Relaxed structures: K2ZrPoO6

The Zr and Po atoms of K2ZrPoO6 were arranged in different patterns on the sites that they share. All patterns used one cell of 20 atoms with 4 of these sites, and the atoms and the lattice relaxed.

K2ZrPoO6 (P4/mmm), P4/mmm order with 67% unlike pairs, relaxed in r2SCAN (VASP):
{"group": "P4/mmm", "cell": {"a": 5.838, "c": 4.137}, "sites": [["K", "2e", 0, 0.5, 0.5], ["O", "1b", 0, 0, 0.5], ["O", "1d", 0.5, 0.5, 0.5], ["O", "4j", 0.2437, 0.2437, 0], ["Po", "1a", 0, 0, 0], ["Zr", "1c", 0.5, 0.5, 0]]}

K2ZrPoO6 (P4/mmm), P4/mmm order with 67% unlike pairs, relaxed in PBEsol (VASP):
{"group": "P4/mmm", "cell": {"a": 5.835, "c": 4.147}, "sites": [["K", "2e", 0, 0.5, 0.5], ["O", "1b", 0, 0, 0.5], ["O", "1d", 0.5, 0.5, 0.5], ["O", "4j", 0.246, 0.246, 0], ["Po", "1a", 0, 0, 0], ["Zr", "1c", 0.5, 0.5, 0]]}

K2ZrPoO6 (P4/mmm), P4/mmm order with 33% unlike pairs, relaxed in r2SCAN (VASP):
{"group": "P4/mmm", "cell": {"a": 4.165, "c": 8.317}, "sites": [["K", "2g", 0, 0, 0.2403], ["O", "2e", 0, 0.5, 0.5], ["O", "2f", 0, 0.5, 0], ["O", "2h", 0.5, 0.5, 0.2568], ["Po", "1d", 0.5, 0.5, 0.5], ["Zr", "1c", 0.5, 0.5, 0]]}

K2ZrPoO6 (P4/mmm), P4/mmm order with 33% unlike pairs, relaxed in PBEsol (VASP):
{"group": "P4/mmm", "cell": {"a": 4.169, "c": 8.303}, "sites": [["K", "2g", 0, 0, 0.2403], ["O", "2e", 0, 0.5, 0.5], ["O", "2f", 0, 0.5, 0], ["O", "2h", 0.5, 0.5, 0.2536], ["Po", "1d", 0.5, 0.5, 0.5], ["Zr", "1c", 0.5, 0.5, 0]]}
